Relaxed structures: I4/mcm Zr2Ni(101) on Fm-3m TaN(100)

3 cells of Zr2Ni(101) on 8 of TaN(100), with [010] along [011]; the film is strained by −0.4% and −3.8% in the plane and +2.7% along its normal. The learned potential PET-MAD placed the film on the substrate, for up to three pairs of terminations. DFT then relaxed up to 6 Å on each side of the interface, with the rest of the substrate held and the rest of the film rigid, and the same atoms of each slab alone.

The interface (48 N, 18 Ni, 48 Ta and 36 Zr atoms), relaxed in r2SCAN+rVV10:
150
Lattice="-6.2063 0 0 -3.1032 -12.4126 0 0 0 38.4" pbc="T T F"
N -6.484 -9.41 7.013
N -3.381 -9.41 7.013
N -6.484 -6.307 7.013
N -3.381 -6.307 7.013
N -6.484 -3.204 7.013
N -3.381 -3.204 7.013
N -3.381 -0.101 7.013
N -0.277 -0.101 7.013
Ta -8.037 -10.965 7.375
Ta -4.934 -10.965 7.375
Ta -8.037 -7.862 7.375
Ta -4.934 -7.862 7.375
Ta -4.934 -4.759 7.375
Ta -1.831 -4.759 7.375
Ta -4.934 -1.655 7.375
Ta -1.831 -1.655 7.375
Ta -6.444 -9.388 9.3
Ta -3.341 -9.388 9.3
Ta -6.444 -6.285 9.3
Ta -3.341 -6.285 9.3
Ta -6.444 -3.182 9.3
Ta -3.341 -3.182 9.3
Ta -3.341 -0.079 9.3
Ta -0.238 -0.079 9.3
N -7.995 -10.936 9.551
N -4.892 -10.936 9.551
N -7.995 -7.833 9.551
N -4.892 -7.833 9.551
N -4.892 -4.73 9.551
N -1.789 -4.73 9.551
N -4.892 -1.627 9.551
N -1.789 -1.627 9.551
N -6.507 -9.402 11.555
N -3.404 -9.402 11.555
N -6.507 -6.299 11.555
N -3.404 -6.299 11.555
N -6.507 -3.196 11.555
N -3.404 -3.196 11.555
N -3.404 -0.093 11.555
N -0.301 -0.093 11.555
Ta -8.05 -10.951 11.766
Ta -4.947 -10.951 11.766
Ta -8.05 -7.848 11.766
Ta -4.947 -7.848 11.766
Ta -4.947 -4.744 11.766
Ta -1.844 -4.744 11.766
Ta -4.947 -1.641 11.766
Ta -1.844 -1.641 11.766
Ta -6.373 -3.05 13.739
Ta -6.384 -9.364 13.781
Ta -3.522 -9.392 13.752
Ta -6.518 -6.394 13.767
Ta -3.224 -6.229 13.767
Ta -3.239 -3.279 13.751
Ta -0.117 -0.116 13.761
Ta -3.459 -0.004 13.754
N -4.926 -4.774 13.93
N -4.894 -11.046 13.995
N -8.039 -10.808 14.013
N -8.061 -7.947 14.036
N -4.858 -7.731 14.017
N -1.63 -4.698 13.98
N -4.761 -1.681 14.04
N -1.817 -1.562 13.975
N -6.447 -3.122 15.941
N -6.519 -12.407 15.976
N -3.462 -9.394 16.009
N -6.493 -6.447 16.023
N -3.31 -3.285 15.965
N -0.169 -0.052 16.011
N -6.381 -9.355 16.138
N -3.259 -6.226 16.068
Ta -4.991 -4.769 16.114
Ta -4.904 -10.982 16.227
Ta -8.054 -10.807 16.236
Ta -1.62 -4.772 16.159
Ta -4.832 -1.632 16.232
Ta -1.817 -1.585 16.169
Ta -8.066 -7.95 16.312
Ta -4.813 -7.751 16.273
Ta -6.363 -3.077 18.144
Ta -3.323 -3.054 18.137
Ta -0.361 -0.257 18.206
Ta -3.21 -0.226 18.175
N -7.989 -11.182 18.314
Ta -3.184 -9.426 18.338
N -4.913 -7.966 18.346
Ta -3.476 -6.182 18.324
Ta -6.261 -6.144 18.261
N -1.779 -4.667 18.251
N -4.819 -4.53 18.331
N -4.883 -10.936 18.362
N -7.951 -7.625 18.428
Ta -6.629 -9.447 18.484
N -1.768 -1.746 18.645
N -4.877 -1.595 18.653
Zr -7.949 -11.933 20.395
Zr -1.709 -4.166 20.384
Zr -4.856 -7.902 20.488
Zr -4.871 -11.203 20.619
Ni -2.482 -1.495 20.568
Zr -7.918 -7.376 20.651
Ni -2.814 -9.656 20.94
Ni -5.821 -5.55 20.92
Zr -4.747 -2.931 20.88
Zr -6.81 -9.693 22.428
Zr -3.655 -5.586 22.419
Zr -0.621 -1.365 22.397
Ni -2.709 -3.054 22.681
Ni -2.826 -11.301 22.815
Ni -5.925 -7.201 22.835
Zr -3.709 -0.522 22.997
Zr -3.742 -8.77 23.219
Zr -6.771 -4.63 23.179
Zr -4.814 -11.326 24.533
Zr -4.743 -2.969 24.505
Zr -7.888 -7.144 24.568
Ni -2.693 -4.631 24.836
Ni -5.79 -0.501 24.839
Ni -5.827 -8.795 24.876
Zr -7.909 -10.417 25.228
Zr -4.788 -6.252 25.24
Zr -1.679 -2.108 25.209
Zr -3.716 -8.725 26.6
Zr -6.82 -4.588 26.6
Zr -3.716 -0.45 26.6
Ni -5.813 -10.341 26.943
Ni -2.71 -6.204 26.943
Ni -5.813 -2.066 26.943
Zr -3.719 -11.968 27.327
Zr -6.822 -7.83 27.327
Zr -3.719 -3.693 27.327
Zr -7.886 -10.312 28.723
Zr -4.783 -6.175 28.723
Zr -1.68 -2.037 28.723
Ni -5.79 -11.898 29.054
Ni -2.687 -7.761 29.054
Ni -5.79 -3.623 29.054
Zr -4.78 -9.422 29.393
Zr -1.677 -5.284 29.393
Zr -4.78 -1.147 29.393
Zr -3.71 -11.983 30.736
Zr -6.814 -7.845 30.736
Zr -3.71 -3.707 30.736
Ni -2.622 -9.505 31.033
Ni -5.725 -5.367 31.033
Ni -2.622 -1.23 31.033
Zr -6.743 -11.179 31.367
Zr -3.64 -7.042 31.367
Zr -6.743 -2.904 31.367

The strained slab of I4/mcm Zr2Ni(101) alone (18 Ni and 36 Zr atoms), relaxed in r2SCAN+rVV10:
54
Lattice="-6.2063 0 0 -3.1032 -12.4126 0 0 0 24" pbc="T T F"
Zr -8.061 -12 6.516
Zr -4.957 -7.863 6.516
Zr -1.854 -3.725 6.516
Ni -2.861 -9.623 6.872
Ni -5.964 -5.485 6.872
Ni -2.86 -1.348 6.872
Zr -4.888 -11.286 7.155
Zr -7.991 -7.149 7.155
Zr -4.888 -3.011 7.156
Zr -6.887 -9.689 8.53
Zr -3.784 -5.551 8.53
Zr -0.681 -1.414 8.53
Ni -8.996 -11.352 8.847
Ni -5.893 -7.214 8.847
Ni -2.789 -3.077 8.847
Zr -3.792 -8.819 9.18
Zr -6.895 -4.681 9.18
Zr -3.792 -0.544 9.18
Zr -4.829 -11.317 10.593
Zr -7.932 -7.18 10.593
Zr -4.828 -3.042 10.593
Ni -5.833 -8.783 10.96
Ni -2.73 -4.645 10.96
Ni -5.833 -0.508 10.96
Zr -7.939 -10.409 11.319
Zr -4.836 -6.271 11.319
Zr -1.732 -2.134 11.319
Zr -3.754 -8.737 12.682
Zr -6.858 -4.599 12.682
Zr -3.754 -0.461 12.682
Ni -5.851 -10.353 13.025
Ni -2.748 -6.215 13.025
Ni -5.851 -2.078 13.025
Zr -3.757 -11.979 13.409
Zr -6.86 -7.841 13.409
Zr -3.757 -3.704 13.409
Zr -7.924 -10.324 14.806
Zr -4.821 -6.186 14.806
Zr -1.718 -2.049 14.806
Ni -5.829 -11.909 15.137
Ni -2.725 -7.772 15.137
Ni -5.829 -3.634 15.137
Zr -4.818 -9.433 15.475
Zr -1.715 -5.296 15.475
Zr -4.818 -1.158 15.475
Zr -3.748 -11.994 16.818
Zr -6.851 -7.856 16.818
Zr -3.748 -3.719 16.818
Ni -2.66 -9.516 17.115
Ni -5.763 -5.379 17.115
Ni -2.66 -1.241 17.115
Zr -6.781 -11.191 17.449
Zr -3.678 -7.053 17.449
Zr -6.781 -2.915 17.449
